Relaxed structures: K3TeF

Biaxial strain was applied to K3TeF in the (001) plane. Positive strain is tensile. Indices refer to the conventional cell of the ordered crystal (Pm-3m). The atoms and the rest of the lattice relaxed, so that the only stress is the imposed one.

K3TeF (Pm-3m), relaxed in PBEsol (VASP):
{"group": "Pm-3m", "cell": {"a": 5.222}, "sites": [["F", "1a", 0, 0, 0], ["K", "3d", 0, 0, 0.5], ["Te", "1b", 0.5, 0.5, 0.5]]}

K3TeF (Pm-3m), -2.4% biaxial strain in the (001) plane, relaxed in PBEsol (VASP):
{"group": "P4/mmm", "cell": {"a": 5.097, "c": 5.285}, "sites": [["F", "1a", 0, 0, 0], ["K", "1b", 0, 0, 0.5], ["K", "2f", 0, 0.5, 0], ["Te", "1d", 0.5, 0.5, 0.5]]}

K3TeF (Pm-3m), -1.2% biaxial strain in the (001) plane, relaxed in PBEsol (VASP):
{"group": "P4/mmm", "cell": {"a": 5.159, "c": 5.253}, "sites": [["F", "1a", 0, 0, 0], ["K", "1b", 0, 0, 0.5], ["K", "2f", 0, 0.5, 0], ["Te", "1d", 0.5, 0.5, 0.5]]}

K3TeF (Pm-3m), +1.2% biaxial strain in the (001) plane, relaxed in PBEsol (VASP):
{"group": "P4/mmm", "cell": {"a": 5.285, "c": 5.193}, "sites": [["F", "1a", 0, 0, 0], ["K", "1b", 0, 0, 0.5], ["K", "2f", 0, 0.5, 0], ["Te", "1d", 0.5, 0.5, 0.5]]}

K3TeF (Pm-3m), +2.4% biaxial strain in the (001) plane, relaxed in PBEsol (VASP):
{"group": "P4/mmm", "cell": {"a": 5.347, "c": 5.165}, "sites": [["F", "1a", 0, 0, 0], ["K", "1b", 0, 0, 0.5], ["K", "2f", 0, 0.5, 0], ["Te", "1d", 0.5, 0.5, 0.5]]}

K3TeF (Pm-3m), +2.4% biaxial strain in the (001) plane, other dimensions held, relaxed in PBEsol (VASP):
{"group": "P4/mmm", "cell": {"a": 5.347, "c": 5.222}, "sites": [["F", "1a", 0, 0, 0], ["K", "1b", 0, 0, 0.5], ["K", "2f", 0, 0.5, 0], ["Te", "1d", 0.5, 0.5, 0.5]]}
